Relaxed structures: Pnma HfSi(210) on Pmc21 AlGaN2(100) [wurtzite (11-20)]

1 cell of HfSi(210) on 2 of AlGaN2(100), with [001] along [010]; the film is strained by +4.2% and +0.0% in the plane and −0.7% along its normal. The learned potential PET-MAD placed the film on the substrate, for up to three pairs of terminations. DFT then relaxed up to 6 Å on each side of the interface, with the rest of the substrate held and the rest of the film rigid, and the same atoms of each slab alone.

The interface (24 Al, 24 Ga, 20 Hf, 48 N and 20 Si atoms), relaxed in r2SCAN+rVV10:
136
Lattice="0 5.4351 0 -10.1755 0 0 0 0 43.2" pbc="T T F"
N -6.941 1.844 6.586
N -1.853 1.844 6.586
N -9.486 3.591 6.586
N -4.398 3.591 6.586
Al -5.182 1.993 6.798
Al -0.094 1.993 6.798
Al -7.726 3.441 6.801
Al -2.639 3.441 6.801
Ga -7.622 0.9 8.102
Ga -2.534 0.9 8.102
Ga -10.166 4.534 8.104
Ga -5.078 4.534 8.104
N -9.578 0.937 8.154
N -4.49 0.937 8.154
N -7.035 4.497 8.156
N -1.947 4.497 8.156
Al -10.173 1.819 9.745
N -6.981 1.841 9.72
Al -5.085 1.819 9.745
N -1.893 1.841 9.72
N -9.526 3.593 9.72
Al -7.63 3.615 9.746
N -4.438 3.593 9.72
Al -2.542 3.615 9.746
N -9.587 0.94 11.298
Ga -7.629 0.913 11.294
N -4.5 0.94 11.298
Ga -2.541 0.913 11.294
Ga -10.172 4.521 11.294
N -7.043 4.494 11.298
Ga -5.084 4.521 11.294
N -1.956 4.494 11.298
Al -5.088 1.816 12.863
Al 0 1.816 12.863
N -6.976 1.854 12.863
N -1.889 1.854 12.863
N -9.52 3.581 12.863
Al -7.632 3.619 12.863
N -4.433 3.581 12.863
Al -2.544 3.619 12.863
N -9.595 0.944 14.434
Ga -7.634 0.915 14.434
N -4.507 0.944 14.434
Ga -2.546 0.915 14.434
N -7.051 4.491 14.434
Ga -5.09 4.52 14.434
N -1.963 4.491 14.434
Ga -0.002 4.52 14.434
Al -5.088 1.816 16.004
Al 0 1.816 16.004
N -6.976 1.854 16.004
N -1.889 1.854 16.004
N -9.52 3.581 16.004
Al -7.632 3.619 16.004
N -4.433 3.581 16.004
Al -2.544 3.619 16.004
N -9.595 0.944 17.575
Ga -7.634 0.915 17.575
N -4.507 0.944 17.575
Ga -2.546 0.915 17.575
N -7.051 4.491 17.575
Ga -5.09 4.52 17.575
N -1.963 4.491 17.575
Ga -0.002 4.52 17.575
Al -10.174 1.829 19.146
N -9.518 3.594 19.138
Al -7.627 3.61 19.142
N -4.433 3.571 19.132
Al -2.546 3.62 19.143
N -6.98 1.839 19.154
Al -5.087 1.804 19.154
N -1.89 1.853 19.154
Ga -7.633 0.892 20.729
N -4.5 0.916 20.716
Ga -2.545 0.922 20.733
N -9.594 0.977 20.725
N -7.038 4.474 20.705
Ga -5.083 4.498 20.702
N -1.955 4.505 20.7
Ga -0.004 4.56 20.683
N -4.397 3.509 22.233
N -9.5 3.643 22.244
N -6.966 1.818 22.299
Al -5.086 1.757 22.314
Al -10.165 1.89 22.299
N -1.882 1.88 22.324
Al -7.617 3.583 22.274
Al -2.524 3.64 22.285
Ga -10.122 4.687 23.718
N -4.527 0.82 23.83
Ga -2.618 0.94 23.849
N -9.543 1.105 23.847
N -7.007 4.411 23.806
Ga -5.078 4.438 23.754
N -1.874 4.584 23.758
Ga -7.578 0.885 23.909
Hf -6.836 3.391 25.806
Si -4.193 3.357 25.777
Si -9.303 4.307 25.933
Hf -1.768 4.53 25.894
Hf -9.802 1.68 25.979
Hf -4.726 0.637 26.164
Si -2.284 1.78 26.312
Si -7.367 0.679 26.453
Si -6.488 4.556 28.229
Si -1.406 3.266 28.254
Hf -4.092 3.236 28.406
Hf -9.186 4.617 28.471
Hf -1.995 0.502 28.84
Hf -7.078 1.904 28.859
Si -4.677 0.603 28.978
Si -9.771 1.815 28.961
Si -8.812 3.285 30.734
Si -3.696 4.54 30.728
Hf -1.325 3.217 30.908
Hf -6.411 4.605 30.905
Hf -9.401 0.497 31.373
Hf -4.31 1.889 31.372
Si -6.998 1.82 31.546
Si -1.941 0.565 31.552
Si -6.081 3.304 33.218
Si -0.994 4.522 33.217
Hf -8.777 3.202 33.426
Hf -3.692 4.613 33.425
Hf -6.705 0.488 33.901
Hf -1.615 1.9 33.901
Si -9.405 0.528 34.042
Si -4.316 1.855 34.042
Hf -6.106 3.23 35.843
Hf -1.018 4.585 35.843
Si -3.387 3.253 36.002
Si -8.476 4.565 36
Hf -4.002 0.481 36.259
Hf -9.09 1.905 36.259
Si -6.658 0.617 36.681
Si -1.57 1.766 36.679

The strained slab of Pnma HfSi(210) alone (20 Hf and 20 Si atoms), relaxed in r2SCAN+rVV10:
40
Lattice="0 5.4351 0 -10.1755 0 0 0 0 25.6" pbc="T T F"
Si -4.167 3.343 7.264
Si -9.255 4.484 7.265
Hf -6.813 3.215 7.687
Hf -1.726 4.612 7.687
Si -7.434 0.55 7.921
Si -2.346 1.842 7.922
Hf -4.732 0.521 8.086
Hf -9.819 1.871 8.087
Si -1.385 3.235 9.891
Si -6.473 4.592 9.892
Hf -4.085 3.218 10.044
Hf -9.174 4.609 10.046
Hf -1.983 0.49 10.51
Hf -7.072 1.904 10.51
Si -4.681 0.593 10.717
Si -9.769 1.797 10.718
Si -8.816 3.287 12.395
Si -3.7 4.542 12.389
Hf -1.329 3.219 12.568
Hf -6.416 4.607 12.566
Hf -9.406 0.499 13.034
Hf -4.315 1.891 13.033
Si -1.946 0.567 13.213
Si -7.003 1.822 13.207
Si -6.085 3.306 14.878
Si -0.999 4.524 14.877
Hf -8.782 3.204 15.087
Hf -3.697 4.614 15.086
Hf -6.709 0.489 15.562
Hf -1.62 1.901 15.561
Si -9.409 0.529 15.703
Si -4.321 1.856 15.703
Hf -6.111 3.231 17.504
Hf -1.023 4.587 17.503
Si -3.392 3.255 17.663
Si -8.48 4.567 17.66
Hf -4.007 0.483 17.919
Hf -9.095 1.907 17.92
Si -6.663 0.619 18.342
Si -1.574 1.767 18.34

The interface (24 Al, 24 Ga, 20 Hf, 48 N and 20 Si atoms), relaxed in r2SCAN+rVV10:
136
Lattice="0 5.4351 0 -10.1755 0 0 0 0 43.2" pbc="T T F"
N -9.56 0.947 6.595
N -4.472 0.947 6.595
N -7.017 4.485 6.595
N -1.93 4.485 6.595
Ga -7.752 0.736 6.775
Ga -2.664 0.736 6.775
Ga -5.208 4.695 6.775
Ga -0.12 4.695 6.775
Al -10.172 1.836 8.103
N -6.972 1.845 8.128
Al -5.084 1.836 8.103
N -1.884 1.845 8.128
N -9.519 3.588 8.129
Al -7.631 3.597 8.102
N -4.431 3.588 8.129
Al -2.543 3.597 8.102
Ga -7.635 0.906 9.728
Ga -2.547 0.906 9.728
N -9.597 0.953 9.705
N -4.509 0.953 9.705
N -7.054 4.481 9.704
Ga -5.092 4.528 9.729
N -1.966 4.481 9.704
Ga -0.004 4.528 9.729
N -6.981 1.85 11.278
Al -5.09 1.818 11.279
N -1.894 1.85 11.278
Al -0.002 1.818 11.279
N -9.526 3.585 11.278
Al -7.634 3.617 11.279
N -4.438 3.585 11.278
Al -2.546 3.617 11.279
N -9.595 0.944 12.847
Ga -7.634 0.915 12.847
N -4.507 0.944 12.847
Ga -2.546 0.915 12.847
N -7.051 4.491 12.847
Ga -5.09 4.52 12.847
N -1.963 4.491 12.847
Ga -0.002 4.52 12.847
Al -5.088 1.816 14.418
Al 0 1.816 14.418
N -6.976 1.854 14.418
N -1.889 1.854 14.418
N -9.52 3.581 14.418
Al -7.632 3.619 14.418
N -4.433 3.581 14.418
Al -2.544 3.619 14.418
N -9.595 0.944 15.989
Ga -7.634 0.915 15.989
N -4.507 0.944 15.989
Ga -2.546 0.915 15.989
N -7.051 4.491 15.989
Ga -5.09 4.52 15.989
N -1.963 4.491 15.989
Ga -0.002 4.52 15.989
Al -5.088 1.816 17.559
Al 0 1.816 17.559
N -6.976 1.854 17.559
N -1.889 1.854 17.559
N -9.52 3.581 17.559
Al -7.632 3.619 17.559
N -4.433 3.581 17.559
Al -2.544 3.619 17.559
N -9.588 0.925 19.111
Ga -7.633 0.919 19.128
N -4.499 0.948 19.12
Ga -2.541 0.902 19.122
Ga -10.173 4.506 19.139
N -7.046 4.498 19.136
Ga -5.087 4.529 19.129
N -1.959 4.478 19.141
Al -10.17 1.788 20.672
Al -5.085 1.847 20.665
N -1.886 1.817 20.697
N -6.972 1.863 20.694
N -9.518 3.556 20.708
Al -7.63 3.629 20.709
N -4.437 3.615 20.715
Al -2.54 3.588 20.708
N -9.561 0.862 22.201
N -4.481 0.991 22.226
Ga -2.538 0.842 22.259
Ga -7.62 0.936 22.28
N -1.947 4.426 22.3
N -7.046 4.528 22.3
Ga 0 4.458 22.315
Ga -5.085 4.592 22.294
Al -10.171 1.751 23.699
Al -5.057 1.999 23.678
N -1.85 1.713 23.807
N -6.904 1.938 23.772
N -9.545 3.46 23.838
Al -2.523 3.491 23.846
Al -7.716 3.615 23.797
N -4.39 3.732 23.852
Si -9.293 0.613 25.75
Hf -1.752 0.693 25.807
Si -4.243 1.548 25.922
Hf -6.863 1.78 25.911
Hf -4.718 4.359 26.028
Hf -9.809 3.32 26.208
Si -7.376 4.462 26.316
Si -2.265 3.429 26.438
Si -6.471 0.507 28.245
Si -1.378 1.835 28.219
Hf -9.16 0.49 28.392
Hf -4.078 1.873 28.459
Hf -7.059 3.184 28.843
Hf -1.966 4.615 28.86
Si -9.744 3.3 28.987
Si -4.66 4.503 28.96
Si -3.71 0.543 30.728
Si -8.769 1.799 30.723
Hf -6.398 0.476 30.902
Hf -1.309 1.863 30.9
Hf -4.299 3.191 31.368
Hf -9.383 4.582 31.367
Si -7.015 3.258 31.547
Si -1.896 4.513 31.541
Si -0.979 0.562 33.212
Si -6.068 1.78 33.211
Hf -3.675 0.461 33.421
Hf -8.765 1.871 33.42
Hf -1.602 3.181 33.896
Hf -6.688 4.593 33.895
Si -4.302 3.221 34.037
Si -9.39 4.548 34.037
Hf -1.004 0.488 35.838
Hf -6.092 1.843 35.837
Si -8.461 0.511 35.997
Si -3.374 1.823 35.994
Hf -9.075 3.174 36.253
Hf -3.988 4.598 36.254
Si -1.556 3.31 36.676
Si -6.643 4.459 36.674
